Relaxed structures from a DFT study of the aqueous cleavage of the Ta-O bond of TaO(OH)2-OTaO(OH)2 (a cluster model of Ta2O5) by water (helped by NH3); 3 further explicit waters, hydrolysis

They can include metastable forms and fragments. Learned potentials proposed many of the starting structures.

The reactants' complex (15 H, 1 N, 11 O and 2 Ta atoms, singlet), relaxed in B3LYP-D4 in a continuum of water:
29
pbc="F F F"
O 0.802 -3.561 -1.66
Ta 0.22 -1.887 -0.767
O 1.678 -2.205 0.619
O -1.348 -2.381 -0.05
O 0.431 -0.037 -0.228
Ta 0.918 1.63 0.642
O 0.052 2.796 -0.406
O 1.208 2.744 2.263
O -0.883 1.038 1.847
O -2.785 -0.163 0.452
N -1.756 1.181 -1.93
O 2.702 1.854 -0.157
O 1.952 -0.002 2.036
O -0.205 -1.095 -2.582
H 2.039 -3.094 0.736
H -1.204 0.385 -2.327
H 1.385 2.346 3.127
H -1.649 0.605 1.363
H -2.36 -1.051 0.292
H -3.639 -0.337 0.875
H -2.317 1.634 -2.656
H -1.103 1.865 -1.487
H -2.365 0.798 -1.186
H 1.654 -3.65 -2.111
H 3.429 1.317 0.193
H 1.968 -0.896 1.581
H 2.84 0.16 2.389
H -0.41 -1.711 -3.3
H -1.251 1.718 2.432

The products' complex (15 H, 1 N, 11 O and 2 Ta atoms, singlet), relaxed in B3LYP-D4 in a continuum of water:
29
pbc="F F F"
O 3.731 -0.44 -0.335
Ta 2.022 0.029 -0.389
O 1.289 0.192 -2.28
O 1.312 0.275 1.405
O 1.17 -1.841 -0.441
Ta -2.138 -0.049 -0.05
O -3.771 0.409 -0.557
O -1.46 -1.52 -1.115
O -1.132 1.152 -1.627
O -0.178 3.329 -0.407
N 0.001 -2.62 1.936
O -1.307 1.297 1.143
O 2.162 2.047 -0.565
O -2.423 -1.219 1.521
H 1.178 -0.649 -2.749
H 0.392 0.626 1.462
H -0.498 -1.724 -0.974
H -0.276 0.762 -1.974
H -0.136 4.264 -0.655
H 0.752 2.968 -0.451
H 0.536 -2.287 2.744
H 0.519 -2.39 1.048
H -0.929 -2.143 1.909
H 1.614 -2.519 -0.971
H -1.035 2.171 0.796
H 2.63 2.383 -1.345
H -0.891 2.074 -1.344
H -0.131 -3.633 2.016
H -3.001 -0.945 2.25
